Relaxed structures from a DFT study of these cases:
- MoCl5 adsorbed on a full inhibitor layer of acetic acid (bound by AcOH + OH* → C2H3O2* + H2O; 3.8 per nm²) on a disordered RuO2 layer on Ru(0001), with 3.8 OH per nm² (a model of ruthenium's native oxide)
- the reaction MoCl5 → MoCl4* + Cl* at a full inhibitor layer of acetic acid (bound by AcOH + OH* → C2H3O2* + H2O; 3.8 per nm²) on a disordered RuO2 layer on Ru(0001), with 3.8 OH per nm² (a model of ruthenium's native oxide)
- MoCl5 adsorbed on a full inhibitor layer of acetic acid (bound by AcOH + OH* → C2H3O2* + H2O; 3.8 per nm²), less one molecule per cell, on a disordered RuO2 layer on Ru(0001), with 3.8 OH per nm² (a model of ruthenium's native oxide)
- the reaction MoCl5 → MoCl4* + Cl* at a full inhibitor layer of acetic acid (bound by AcOH + OH* → C2H3O2* + H2O; 3.8 per nm²), less one molecule per cell, on a disordered RuO2 layer on Ru(0001), with 3.8 OH per nm² (a model of ruthenium's native oxide)
- the reaction [C2H3O2]* + MoCl5 → Cl* + [C2H3O2]MoCl4* at a full inhibitor layer of acetic acid (bound by AcOH + OH* → C2H3O2* + H2O; 3.8 per nm²), less one molecule per cell, on a disordered RuO2 layer on Ru(0001), with 3.8 OH per nm² (a model of ruthenium's native oxide)

They can include metastable forms and reference structures, such as a clean host or a free molecule. Learned potentials proposed many of the starting structures, and made any amorphous part.

A slab (C12Cl5H18MoO41Ru91, net moment 1.8 μB), relaxed in r2SCAN+rVV10 with the first 25 atoms held:
168
Lattice="13.485 0 0 -6.7425 11.6784 0 0 0 27.5" pbc="T T F"
Ru 1.348 0.779 6
Ru 4.045 0.779 6
Ru 6.742 0.779 6
Ru 9.439 0.779 6
Ru 12.136 0.779 6
Ru 0 3.114 6
Ru 2.697 3.114 6
Ru 5.394 3.114 6
Ru 8.091 3.114 6
Ru 10.788 3.114 6
Ru -1.349 5.45 6
Ru 1.348 5.45 6
Ru 4.045 5.45 6
Ru 6.742 5.45 6
Ru 9.439 5.45 6
Ru -2.697 7.786 6
Ru 0 7.786 6
Ru 2.697 7.786 6
Ru 5.394 7.786 6
Ru 8.091 7.786 6
Ru -4.046 10.121 6
Ru -1.349 10.121 6
Ru 1.348 10.121 6
Ru 4.045 10.121 6
Ru 6.742 10.121 6
Ru 5.387 1.565 8.031
Ru 1.354 3.896 8.023
Ru 9.423 3.883 8.01
Ru -2.675 6.234 8.026
Ru -0.019 6.237 8.03
Ru 2.724 6.232 8.041
Ru -4.05 8.535 8.031
Ru 1.346 8.575 8.035
Ru 6.745 8.552 8.014
Ru -5.375 10.914 8.028
Ru -2.7 10.9 8.042
Ru 5.382 10.92 8.042
Ru 0.013 1.541 8.053
Ru 10.777 1.541 8.061
Ru 2.687 1.564 8.085
Ru 8.096 1.56 8.075
Ru -1.361 3.9 8.052
Ru 4.057 3.89 8.06
Ru 6.749 3.888 8.064
Ru 5.405 6.222 8.07
Ru 8.069 6.254 8.057
Ru -1.351 8.578 8.065
Ru 4.071 8.591 8.064
Ru -0.013 10.877 8.074
Ru 2.694 10.883 8.089
Ru -0.029 3.184 10.045
Ru 9.429 5.437 10.012
Ru 1.348 5.519 10.024
Ru 6.785 10.232 10.015
Ru 6.701 0.74 10.102
Ru 5.439 3.07 10.137
Ru 10.723 3.087 10.055
Ru 6.753 5.434 10.145
Ru 4.093 5.452 10.144
Ru -2.703 7.774 10.112
Ru 0 7.776 10.114
Ru 2.756 7.777 10.082
Ru -4.043 10.101 10.066
Ru 1.315 0.818 10.207
Ru 4.063 0.874 10.163
Ru 9.438 0.863 10.196
Ru 12.168 0.875 10.166
Ru 8.095 3.047 10.178
Ru 2.639 3.144 10.176
Ru -1.308 5.438 10.185
Ru 5.414 7.725 10.158
Ru 8.153 7.816 10.179
Ru 1.236 10.007 10.187
Ru -1.362 10.099 10.218
Ru 4.216 10.085 10.239
O 2.605 10.768 11.373
O 9.197 2.185 11.839
O -0.674 4.122 11.764
O 9.488 5.049 11.885
O 6.686 0.562 12.028
O 1.3 5.905 12.018
O 2.998 7.879 12.028
O -2.448 10.127 12.018
O 4.092 1.245 12.087
O 12.031 1.285 12.126
O 2.163 3.39 12.073
O 5.467 7.563 12.125
O 5.018 10.104 12.119
O 1.28 1.073 12.193
O 6.697 5.333 12.182
O 8.373 7.719 12.245
Ru -3.948 11.508 12.228
Ru 6.5 11.468 12.227
O 4.092 5.264 12.314
Ru 6.711 9.002 12.273
Ru 4.066 3.21 12.409
Ru 7.12 2.398 12.616
Ru -0.172 7.369 12.623
Ru -2.95 8.149 12.609
Ru -2.171 5.394 12.663
Ru 1.839 9.336 12.718
O -5.445 10.342 12.704
Ru -0.596 10.455 12.8
Ru 0.758 4.335 13.116
Ru 8.281 5.837 13.15
Ru 2.748 6.417 13.255
O 5.59 2.915 13.395
Ru 5.497 6.176 13.47
O -1.299 8.631 13.495
O -3.366 6.559 13.635
O 8.158 3.884 13.666
O -0.543 5.744 13.712
O 11.038 3.772 13.767
O 1.328 7.73 13.8
Ru 9.553 2.498 13.932
O 0.882 10.375 13.889
Ru 11.94 2.029 14.03
O 0.151 2.833 14.022
O 10.433 0.866 14.234
O 12.979 0.103 14.276
O 7.832 1.416 14.277
O 3.392 9.368 14.326
O -3.687 11.402 14.258
O 3.336 2.93 14.483
O 6.237 9.561 14.511
O -1.444 11.331 14.47
O 7.12 6.889 14.591
O 2.148 4.835 14.659
O 3.949 7.222 14.751
C -2.615 11.433 14.929
C 6.055 10.69 14.982
C 3.466 8.406 15.097
C 2.77 3.788 15.164
Cl 5.655 4.834 15.429
C 7.33 1.321 15.558
O 6.386 1.95 15.935
O 9.62 2.801 15.921
H 2.249 11.668 15.914
O 11.837 2.469 16.027
Cl 9.543 5.805 16.299
H 1.771 8.638 16.258
C 8.057 0.297 16.378
Mo 7.359 6.574 16.403
C 5.634 10.913 16.394
H 0.658 11.106 16.445
H 4.601 11.273 16.369
C -2.754 11.579 16.413
C 2.838 8.485 16.451
C 10.718 2.752 16.551
C 2.68 3.657 16.644
H 2.974 0.193 16.671
H 12.987 0.023 16.834
H 4.718 0.629 16.767
H 1.651 3.375 16.89
Cl 8.402 8.607 16.851
H -2.534 10.611 16.868
H 3.378 2.906 17.003
H 2.989 7.582 17.032
H 3.203 9.356 16.993
H 5.71 9.993 16.965
H 2.883 4.623 17.105
H 8.208 0.701 17.379
Cl 5.575 7.506 17.54
C 10.672 3.001 18.022
Cl 7.238 4.967 18.122
H 9.75 3.514 18.284
H -1.943 3.582 18.323
H 10.717 2.037 18.535

A slab (C12Cl5H18MoO41Ru91, net moment 2.9 μB), relaxed in r2SCAN+rVV10 with the first 25 atoms held:
168
Lattice="13.485 0 0 -6.7425 11.6784 0 0 0 27.5" pbc="T T F"
Ru 1.348 0.779 6
Ru 4.045 0.779 6
Ru 6.742 0.779 6
Ru 9.439 0.779 6
Ru 12.136 0.779 6
Ru 0 3.114 6
Ru 2.697 3.114 6
Ru 5.394 3.114 6
Ru 8.091 3.114 6
Ru 10.788 3.114 6
Ru -1.349 5.45 6
Ru 1.348 5.45 6
Ru 4.045 5.45 6
Ru 6.742 5.45 6
Ru 9.439 5.45 6
Ru -2.697 7.786 6
Ru 0 7.786 6
Ru 2.697 7.786 6
Ru 5.394 7.786 6
Ru 8.091 7.786 6
Ru -4.046 10.121 6
Ru -1.349 10.121 6
Ru 1.348 10.121 6
Ru 4.045 10.121 6
Ru 6.742 10.121 6
Ru 5.387 1.565 8.03
Ru 1.355 3.894 8.022
Ru 9.424 3.882 8.013
Ru -2.676 6.235 8.025
Ru -0.022 6.238 8.022
Ru 2.731 6.231 8.046
Ru 8.074 6.255 8.048
Ru -4.048 8.538 8.03
Ru 1.351 8.574 8.036
Ru 6.743 8.553 8.017
Ru -5.371 10.915 8.028
Ru -2.7 10.9 8.043
Ru 5.38 10.919 8.042
Ru 0.014 1.54 8.054
Ru 10.777 1.541 8.061
Ru 2.687 1.566 8.087
Ru 8.098 1.556 8.073
Ru -1.362 3.897 8.055
Ru 4.057 3.893 8.069
Ru 6.749 3.881 8.057
Ru 5.397 6.222 8.069
Ru -1.352 8.58 8.065
Ru 4.07 8.59 8.066
Ru -0.014 10.876 8.074
Ru 2.695 10.879 8.088
Ru -0.025 3.186 10.05
Ru 9.43 5.441 10.012
Ru 1.336 5.517 10.01
Ru 6.787 10.235 10.015
Ru 6.7 0.74 10.102
Ru 5.447 3.068 10.139
Ru 10.718 3.083 10.06
Ru 6.761 5.428 10.112
Ru -2.701 7.771 10.115
Ru -0.006 7.78 10.1
Ru 2.763 7.77 10.095
Ru -4.039 10.102 10.072
Ru 1.314 0.826 10.214
Ru 4.064 0.881 10.163
Ru 9.442 0.854 10.193
Ru 12.167 0.875 10.167
Ru 8.097 3.04 10.175
Ru 2.637 3.154 10.182
Ru -1.31 5.435 10.175
Ru 4.105 5.453 10.17
Ru 5.419 7.722 10.163
Ru 8.153 7.822 10.17
Ru 1.237 10.006 10.183
Ru -1.358 10.102 10.22
Ru 4.217 10.079 10.244
O 2.606 10.756 11.374
O 9.232 2.193 11.822
O -0.651 4.152 11.766
O 9.451 5.063 11.889
O 6.685 0.564 12.031
O 1.195 5.942 11.976
O -2.459 10.14 12.016
O 4.089 1.27 12.082
O 12.03 1.286 12.125
O 2.175 3.428 12.083
O 6.755 5.265 12.106
O 5.513 7.541 12.136
O 2.957 7.794 12.054
O 5.019 10.103 12.126
O 1.275 1.095 12.197
O 8.371 7.734 12.232
Ru -3.947 11.529 12.226
Ru 6.504 11.474 12.228
Ru 6.717 9.013 12.275
Ru 4.07 3.247 12.409
O 4.147 5.282 12.413
Ru 7.137 2.405 12.627
Ru -0.251 7.399 12.61
Ru -2.986 8.166 12.622
Ru -2.196 5.399 12.657
Ru 1.823 9.301 12.71
O -5.437 10.355 12.703
Ru -0.6 10.46 12.803
Ru 0.773 4.402 13.134
Ru 8.243 5.877 13.164
Ru 2.616 6.347 13.26
O 5.597 2.926 13.39
Ru 5.695 6.147 13.472
O -1.341 8.655 13.523
O -3.402 6.551 13.634
O 11.031 3.767 13.729
O 8.164 3.868 13.658
O -0.584 5.77 13.713
O 1.24 7.729 13.791
Ru 9.555 2.498 13.923
O 0.896 10.373 13.873
Ru 11.952 2.044 14.016
O 0.146 2.884 13.999
O 10.447 0.877 14.244
O 12.99 0.108 14.278
O 7.84 1.401 14.284
O -3.683 11.44 14.258
O 3.453 9.208 14.351
O 3.364 2.996 14.508
O 6.252 9.565 14.504
O -1.44 11.346 14.467
O 7.242 6.937 14.615
O 4.059 7.039 14.587
O 2.099 4.85 14.739
C -2.611 11.454 14.928
C 3.507 8.185 15.028
C 6.051 10.692 14.975
C 2.8 3.834 15.211
Cl 5.884 4.808 15.447
C 7.352 1.294 15.568
O 9.621 2.829 15.909
H 2.288 11.658 15.905
O 6.408 1.914 15.958
O 11.841 2.499 16.012
H 1.736 8.23 16.116
C 2.799 8.1 16.342
H 4.501 11.089 16.314
C 8.093 0.267 16.374
Cl 9.669 5.897 16.365
C 5.577 10.895 16.372
H 0.706 11.065 16.428
C -2.748 11.586 16.413
C 10.723 2.782 16.536
Mo 7.46 6.596 16.451
H 2.989 0.228 16.673
C 2.817 3.731 16.697
H 12.794 0.098 16.802
H 4.747 0.605 16.78
H 2.968 7.157 16.848
Cl 8.427 8.661 16.927
H -2.563 10.604 16.854
H 3.481 2.933 17.013
H 1.796 3.557 17.044
H 3.108 8.932 16.975
H 5.765 10.008 16.969
H 3.154 4.683 17.112
H 8.239 0.659 17.38
Cl 5.596 7.494 17.491
C 10.684 3.038 18.006
Cl 7.354 5.037 18.199
H 9.724 3.46 18.289
H -1.991 3.714 18.276
H 10.851 2.091 18.526

A slab (C12Cl5H18MoO41Ru91, net moment 0.3 μB), relaxed in r2SCAN+rVV10 with the first 25 atoms held:
168
Lattice="13.485 0 0 -6.7425 11.6784 0 0 0 27.5" pbc="T T F"
Ru 1.348 0.779 6
Ru 4.045 0.779 6
Ru 6.742 0.779 6
Ru 9.439 0.779 6
Ru 12.136 0.779 6
Ru 0 3.114 6
Ru 2.697 3.114 6
Ru 5.394 3.114 6
Ru 8.091 3.114 6
Ru 10.788 3.114 6
Ru -1.349 5.45 6
Ru 1.348 5.45 6
Ru 4.045 5.45 6
Ru 6.742 5.45 6
Ru 9.439 5.45 6
Ru -2.697 7.786 6
Ru 0 7.786 6
Ru 2.697 7.786 6
Ru 5.394 7.786 6
Ru 8.091 7.786 6
Ru -4.046 10.121 6
Ru -1.349 10.121 6
Ru 1.348 10.121 6
Ru 4.045 10.121 6
Ru 6.742 10.121 6
Ru 0.01 1.547 8.046
Ru 5.389 1.566 8.026
Ru 1.351 3.897 8.021
Ru 9.422 3.881 8.011
Ru -2.681 6.238 8.033
Ru -0.022 6.239 8.026
Ru 2.726 6.234 8.038
Ru -4.051 8.538 8.028
Ru 6.745 8.548 8.011
Ru 1.348 8.577 8.036
Ru -5.371 10.911 8.027
Ru -2.699 10.894 8.043
Ru 5.383 10.919 8.041
Ru 10.776 1.54 8.062
Ru 2.689 1.565 8.076
Ru 8.099 1.558 8.073
Ru -1.362 3.901 8.051
Ru 4.059 3.893 8.058
Ru 6.751 3.892 8.076
Ru 5.409 6.217 8.077
Ru 8.065 6.25 8.062
Ru -1.354 8.579 8.074
Ru 4.075 8.591 8.066
Ru -0.016 10.873 8.078
Ru 2.696 10.883 8.09
Ru -0.031 3.185 10.045
Ru 9.436 5.435 10.015
Ru 1.343 5.525 10.013
Ru 6.79 10.221 10.009
Ru 6.7 0.743 10.097
Ru 4.064 0.878 10.147
Ru 5.449 3.072 10.138
Ru 10.72 3.082 10.056
Ru 4.091 5.456 10.146
Ru -2.702 7.769 10.126
Ru -0.003 7.782 10.108
Ru 2.755 7.785 10.072
Ru -4.036 10.098 10.072
Ru 1.313 0.827 10.173
Ru 9.439 0.861 10.199
Ru 12.171 0.877 10.153
Ru 8.088 3.043 10.179
Ru 2.64 3.148 10.159
Ru 6.744 5.426 10.179
Ru -1.318 5.454 10.181
Ru 5.408 7.723 10.159
Ru 8.165 7.804 10.189
Ru 1.236 10.012 10.194
Ru -1.366 10.096 10.239
Ru 4.22 10.08 10.243
O 2.614 10.777 11.375
O 9.22 2.188 11.848
O -0.677 4.162 11.763
O 9.591 5.104 11.886
O 6.677 0.592 12.025
O 2.17 3.412 12.046
O 1.265 5.95 11.989
O 2.963 7.931 12.02
O -2.476 10.102 12.043
O 1.259 1.089 12.143
O 4.095 1.275 12.055
O 12.048 1.296 12.11
O 5.467 7.564 12.13
O 5.032 10.075 12.137
O 8.422 7.693 12.22
Ru -3.954 11.545 12.204
Ru 6.48 11.457 12.213
O 4.037 5.294 12.303
O 6.666 5.326 12.266
Ru 6.747 8.988 12.26
Ru 4.07 3.233 12.4
Ru 7.126 2.418 12.623
Ru -0.201 7.413 12.617
Ru -2.097 5.38 12.701
O -5.444 10.374 12.666
Ru -2.929 8.148 12.754
Ru 1.82 9.389 12.754
Ru -0.623 10.48 12.813
Ru 0.788 4.372 13.097
Ru 8.352 5.829 13.173
Ru 2.687 6.479 13.239
O 5.585 2.905 13.406
Ru 5.419 6.172 13.471
O 8.224 3.876 13.645
O -1.25 8.664 13.582
O -0.489 5.774 13.734
O 11.093 3.767 13.792
O -3.32 6.458 13.834
O 1.298 7.791 13.815
Ru 9.619 2.471 13.93
O 0.846 10.435 13.903
Ru 12.012 2.039 14.018
O 0.207 2.853 13.99
O 3.04 0.048 14.219
O 10.508 0.85 14.21
O 13.074 0.163 14.259
O 7.884 1.417 14.258
O 3.252 2.905 14.431
O 7.104 6.793 14.449
O 3.259 9.487 14.422
O -1.479 11.421 14.453
O 2.143 4.861 14.631
O 3.956 7.349 14.575
O 6.289 9.645 14.611
Cl -4.089 9 14.738
C -2.635 11.668 14.892
C 6.259 10.798 15.048
C 2.731 3.783 15.123
C 3.75 8.553 15.061
Cl 5.25 4.9 15.383
Mo 8.741 6.776 15.455
C 7.409 1.349 15.554
O 9.761 2.71 15.935
H 2.291 11.652 15.904
O 6.523 2.046 15.952
O 11.985 2.487 16.008
C 3.979 0.194 16.37
C 8.093 0.282 16.355
H 0.681 11.097 16.37
C 10.871 2.761 16.541
Cl 8.205 4.877 16.545
C 4.052 8.658 16.513
C 6.197 11.135 16.503
H 2.977 0.532 16.62
C 2.549 3.597 16.59
H 0.216 0.208 16.715
H 4.734 0.908 16.699
H 1.579 3.104 16.726
Cl -2.756 6.831 16.733
H 5.053 8.274 16.714
H 5.23 11.596 16.715
H 3.931 9.677 16.865
H -2.57 10.911 16.853
H 3.34 2.971 16.993
H 3.341 8.005 17.028
H 2.515 4.562 17.089
Cl 7.6 7.933 17.139
H 6.348 10.251 17.112
H 8.225 0.647 17.372
C 10.856 3.181 17.971
H 10.884 4.276 17.98
H 11.728 2.796 18.494
H 9.93 2.872 18.45

A slab (C10Cl5H16MoO40Ru91, net moment 2 μB), relaxed in r2SCAN+rVV10 with the first 25 atoms held:
163
Lattice="13.485 0 0 -6.7425 11.6784 0 0 0 25" pbc="T T F"
Ru 1.348 0.779 6
Ru 4.045 0.779 6
Ru 6.742 0.779 6
Ru 9.439 0.779 6
Ru 12.136 0.779 6
Ru 0 3.114 6
Ru 2.697 3.114 6
Ru 5.394 3.114 6
Ru 8.091 3.114 6
Ru 10.788 3.114 6
Ru -1.349 5.45 6
Ru 1.348 5.45 6
Ru 4.045 5.45 6
Ru 6.742 5.45 6
Ru 9.439 5.45 6
Ru -2.697 7.786 6
Ru 0 7.786 6
Ru 2.697 7.786 6
Ru 5.394 7.786 6
Ru 8.091 7.786 6
Ru -4.046 10.121 6
Ru -1.349 10.121 6
Ru 1.348 10.121 6
Ru 4.045 10.121 6
Ru 6.742 10.121 6
Ru 5.385 1.566 8.029
Ru 1.354 3.897 8.025
Ru 9.424 3.883 8.013
Ru -2.676 6.236 8.024
Ru -0.022 6.24 8.032
Ru 2.728 6.231 8.049
Ru 8.078 6.256 8.044
Ru -4.047 8.539 8.031
Ru 1.348 8.568 8.033
Ru 6.743 8.553 8.018
Ru -5.374 10.914 8.029
Ru -2.7 10.901 8.043
Ru 5.383 10.921 8.044
Ru 0.014 1.542 8.056
Ru 10.78 1.541 8.059
Ru 2.686 1.566 8.088
Ru 8.099 1.555 8.07
Ru -1.36 3.898 8.056
Ru 4.057 3.893 8.068
Ru 6.75 3.878 8.054
Ru 5.398 6.221 8.067
Ru -1.349 8.579 8.071
Ru 4.074 8.589 8.065
Ru -0.021 10.88 8.064
Ru 2.696 10.879 8.087
Ru 9.436 5.445 10.013
Ru 1.337 5.524 10.025
Ru 6.787 10.236 10.024
Ru 6.701 0.742 10.098
Ru 5.444 3.067 10.136
Ru 10.711 3.077 10.064
Ru -0.026 3.189 10.055
Ru 6.771 5.419 10.1
Ru -2.696 7.775 10.117
Ru -0.008 7.786 10.118
Ru 2.772 7.779 10.096
Ru 1.233 10.02 10.146
Ru -4.041 10.105 10.068
Ru 1.316 0.82 10.209
Ru 4.062 0.876 10.162
Ru 9.446 0.855 10.188
Ru 12.174 0.879 10.174
Ru 8.097 3.038 10.172
Ru 2.641 3.154 10.18
Ru -1.309 5.437 10.182
Ru 4.105 5.452 10.166
Ru 5.424 7.712 10.164
Ru 8.157 7.821 10.171
Ru -1.357 10.104 10.225
Ru 4.216 10.074 10.238
O 2.595 10.752 11.356
O 9.28 2.222 11.799
O -0.64 4.186 11.769
O 9.494 5.109 11.896
O 6.692 0.576 12.03
O 1.191 5.992 11.995
O -2.439 10.145 12.025
O 4.088 1.247 12.084
O 12.032 1.288 12.133
O 2.181 3.429 12.077
O 6.814 5.224 12.079
O 5.55 7.494 12.128
O 2.987 7.827 12.069
O 4.994 10.079 12.138
O 1.27 1.076 12.196
O 8.383 7.739 12.233
Ru -3.954 11.511 12.231
Ru 6.488 11.463 12.241
Ru 6.707 9.001 12.279
Ru 4.073 3.222 12.407
O 4.163 5.257 12.391
Ru 7.15 2.412 12.636
Ru -2.958 8.176 12.637
Ru 1.777 9.272 12.62
Ru -2.171 5.44 12.681
Ru -0.229 7.419 12.664
O -5.458 10.345 12.719
Ru -0.586 10.484 12.813
Ru 0.803 4.427 13.129
Ru 8.256 5.892 13.16
Ru 2.657 6.36 13.268
O 5.601 2.906 13.394
Ru 5.731 6.08 13.456
O 8.182 3.875 13.648
O -1.33 8.681 13.56
O 11.044 3.781 13.718
O -0.554 5.785 13.745
O -3.38 6.583 13.671
O 1.31 7.758 13.82
O 0.961 10.382 13.83
Ru 9.57 2.512 13.915
Ru 11.968 2.061 14.016
O 0.157 2.905 13.984
O 12.983 0.109 14.297
O 10.465 0.894 14.252
O 7.858 1.411 14.289
O -3.666 11.402 14.259
O 4.187 6.954 14.375
O 3.358 2.982 14.508
O 6.144 9.565 14.494
O -1.421 11.365 14.472
O 7.21 6.914 14.616
O 2.13 4.862 14.727
C -2.596 11.441 14.931
C 5.956 10.694 14.969
C 2.819 3.837 15.208
Cl 5.887 4.744 15.447
H 4.208 7.094 15.352
C 7.37 1.297 15.575
O 9.63 2.853 15.897
H 9.126 0.116 15.984
O 6.41 1.894 15.96
O 11.853 2.548 16.007
C 5.415 10.879 16.345
H 0.829 11.029 16.321
C 8.13 0.288 16.381
Cl 9.402 5.863 16.368
H 4.387 10.512 16.357
C -2.743 11.558 16.417
C 10.731 2.827 16.526
Mo 7.228 6.675 16.503
H 12.187 0.247 16.635
H 3.005 0.237 16.67
C 2.834 3.749 16.693
H 4.775 0.537 16.806
H -2.607 10.56 16.843
H 3.551 3.002 17.02
H 1.824 3.49 17.025
H 5.984 10.258 17.035
H 3.079 4.726 17.111
Cl 5.073 7.589 17.081
Cl 8.146 8.671 17.183
H 8.156 0.62 17.418
C 10.684 3.101 17.992
H 9.741 3.571 18.257
H -1.962 3.735 18.273
Cl 6.996 5.367 18.383
H 10.787 2.151 18.522

A slab (C10Cl5H16MoO40Ru91, net moment 2.4 μB), relaxed in r2SCAN+rVV10 with the first 25 atoms held:
163
Lattice="13.485 0 0 -6.7425 11.6784 0 0 0 25" pbc="T T F"
Ru 1.348 0.779 6
Ru 4.045 0.779 6
Ru 6.742 0.779 6
Ru 9.439 0.779 6
Ru 12.136 0.779 6
Ru 0 3.114 6
Ru 2.697 3.114 6
Ru 5.394 3.114 6
Ru 8.091 3.114 6
Ru 10.788 3.114 6
Ru -1.349 5.45 6
Ru 1.348 5.45 6
Ru 4.045 5.45 6
Ru 6.742 5.45 6
Ru 9.439 5.45 6
Ru -2.697 7.786 6
Ru 0 7.786 6
Ru 2.697 7.786 6
Ru 5.394 7.786 6
Ru 8.091 7.786 6
Ru -4.046 10.121 6
Ru -1.349 10.121 6
Ru 1.348 10.121 6
Ru 4.045 10.121 6
Ru 6.742 10.121 6
Ru 5.387 1.566 8.031
Ru 1.355 3.9 8.025
Ru 9.422 3.884 8.014
Ru -2.674 6.236 8.028
Ru -0.015 6.24 8.042
Ru 2.715 6.233 8.041
Ru -4.049 8.533 8.035
Ru 1.343 8.571 8.034
Ru 6.751 8.554 8.012
Ru -5.379 10.912 8.029
Ru -2.699 10.899 8.041
Ru 5.384 10.92 8.044
Ru 0.014 1.54 8.055
Ru 10.777 1.541 8.063
Ru 2.685 1.561 8.085
Ru 8.098 1.56 8.077
Ru -1.361 3.902 8.051
Ru 4.057 3.886 8.054
Ru 6.749 3.888 8.062
Ru 5.407 6.216 8.057
Ru 8.07 6.256 8.061
Ru -1.347 8.575 8.075
Ru 4.066 8.592 8.057
Ru -0.021 10.882 8.065
Ru 2.695 10.887 8.09
Ru -0.029 3.184 10.043
Ru 9.424 5.447 10.017
Ru 1.355 5.521 10.05
Ru 6.784 10.224 10.021
Ru 6.703 0.744 10.102
Ru 5.428 3.072 10.133
Ru 10.724 3.089 10.059
Ru 4.085 5.448 10.115
Ru 6.755 5.431 10.147
Ru 5.42 7.725 10.113
Ru -2.698 7.773 10.123
Ru 0.01 7.779 10.141
Ru 2.763 7.788 10.083
Ru -4.045 10.105 10.061
Ru 1.317 0.805 10.205
Ru 4.064 0.859 10.158
Ru 9.437 0.87 10.198
Ru 12.17 0.873 10.172
Ru 8.093 3.044 10.184
Ru 2.648 3.138 10.17
Ru -1.308 5.442 10.184
Ru 8.16 7.817 10.198
Ru 1.232 10.021 10.151
Ru -1.365 10.098 10.226
Ru 4.216 10.082 10.228
O 2.594 10.765 11.355
O 9.193 2.204 11.842
O -0.694 4.123 11.752
O 9.443 5.106 11.889
O 6.707 0.572 12.034
O 3.067 7.939 12.04
O -2.414 10.114 12.04
O 4.109 1.196 12.087
O 12.013 1.258 12.133
O 2.16 3.356 12.059
O 1.361 5.89 12.078
O 5.484 7.546 12.057
O 5.001 10.088 12.13
O 1.287 1.04 12.196
O 6.713 5.325 12.198
Ru 6.493 11.45 12.24
Ru -3.944 11.473 12.239
O 4.08 5.222 12.256
O 8.381 7.727 12.281
Ru 6.711 8.989 12.293
Ru 4.058 3.144 12.412
Ru -2.914 8.14 12.64
Ru 1.808 9.303 12.623
Ru 7.115 2.403 12.652
Ru -2.188 5.399 12.667
Ru -0.104 7.338 12.668
O -5.453 10.334 12.733
Ru -0.566 10.473 12.817
Ru 0.749 4.29 13.096
Ru 8.285 5.862 13.227
Ru 2.875 6.462 13.276
O 5.568 2.861 13.429
Ru 5.403 6.14 13.375
O -1.251 8.621 13.497
O 11.034 3.761 13.746
O 8.152 3.905 13.712
O -0.544 5.711 13.706
O -3.34 6.546 13.692
O 1.436 7.741 13.817
Ru 9.53 2.529 13.95
O 0.965 10.365 13.857
Ru 11.908 2.001 14.031
O 0.125 2.788 13.978
O 12.906 0.027 14.299
O 10.387 0.877 14.26
O 7.815 1.436 14.321
O -3.632 11.366 14.264
O 3.258 2.83 14.455
O 4.208 7.406 14.484
O 6.185 9.476 14.451
O -1.385 11.383 14.475
O 2.184 4.806 14.576
C 5.892 10.587 14.926
C -2.562 11.482 14.929
O 7.718 6.749 14.978
C 2.747 3.737 15.117
Cl 5.392 4.879 15.293
H 4.223 7.085 15.404
C 7.333 1.41 15.616
O 9.642 2.948 15.924
O 6.44 2.108 15.993
O 11.835 2.472 16.016
H 9.04 0.19 16.093
H 4.256 10.192 16.179
C 5.223 10.694 16.251
H 0.722 11.113 16.302
C 4.047 0.067 16.395
C 8.023 0.364 16.437
H 11.834 0.054 16.54
C 10.748 2.859 16.541
H 3.019 0.317 16.641
C 2.594 3.62 16.593
H 4.733 0.868 16.67
Mo 7.994 7.043 16.653
H 1.582 3.245 16.783
Cl -3.186 6.718 16.789
Cl -5.012 9.285 16.95
H -2.407 10.839 16.931
H 3.326 2.927 16.996
H 5.813 10.15 16.988
H 2.684 4.6 17.056
H 7.99 0.658 17.484
Cl 5.847 7.552 17.461
Cl 7.803 5.128 17.907
C 10.759 3.223 17.986
H 10.648 4.308 18.057
H 11.69 2.909 18.449
H 9.898 2.781 18.484
